Relaxed structures: F-43m AlSb(110) on Fm-3m GeTe(100)

2 cells of AlSb(110) on 3 of GeTe(100), with [1-10] along [011]; the film is strained by +2.3% and −3.6% in the plane and −0.1% along its normal. The learned potential PET-MAD placed the film on the substrate, for up to three pairs of terminations. DFT then relaxed up to 6 Å on each side of the interface, with the rest of the substrate held and the rest of the film rigid, and the same atoms of each slab alone.

The strained slab of F-43m AlSb(110) alone (22 Al and 22 Sb atoms), relaxed in r2SCAN+rVV10:
44
Lattice="4.2036 0 0 0 12.6107 0 0 0 35.84" pbc="T T F"
Sb 0.007 0.991 6.787
Sb 0.01 7.296 6.79
Al 2.109 2.297 7.616
Al 2.111 8.604 7.618
Al 0.014 5.978 9.117
Al 0.013 12.284 9.117
Sb 2.115 4.357 9.253
Sb 2.113 10.663 9.254
Sb 0.011 1.162 11.367
Al 2.113 2.778 11.409
Sb 0.011 7.466 11.367
Al 2.114 9.082 11.41
Sb 2.108 4.338 13.564
Al 0.01 5.948 13.564
Sb 2.108 10.643 13.564
Al 0.01 12.253 13.564
Sb 0.007 1.185 15.742
Al 2.111 2.795 15.742
Sb 0.007 7.49 15.742
Al 2.111 9.1 15.742
Sb 2.108 4.338 17.919
Al 0.01 5.948 17.919
Sb 2.108 10.643 17.919
Al 0.01 12.253 17.919
Sb 0.007 1.185 20.097
Al 2.111 2.795 20.097
Sb 0.007 7.49 20.097
Al 2.111 9.1 20.097
Sb 2.108 4.338 22.275
Al 0.01 5.948 22.275
Sb 2.108 10.643 22.275
Al 0.01 12.253 22.275
Al 2.114 2.776 24.429
Al 2.114 9.081 24.429
Sb 0.012 1.158 24.473
Sb 0.012 7.463 24.473
Sb 2.114 4.355 26.584
Sb 2.114 10.66 26.584
Al 0.015 5.978 26.725
Al 0.015 12.284 26.725
Al 2.109 2.299 28.221
Al 2.109 8.604 28.221
Sb 0.007 0.993 29.053
Sb 0.007 7.298 29.053
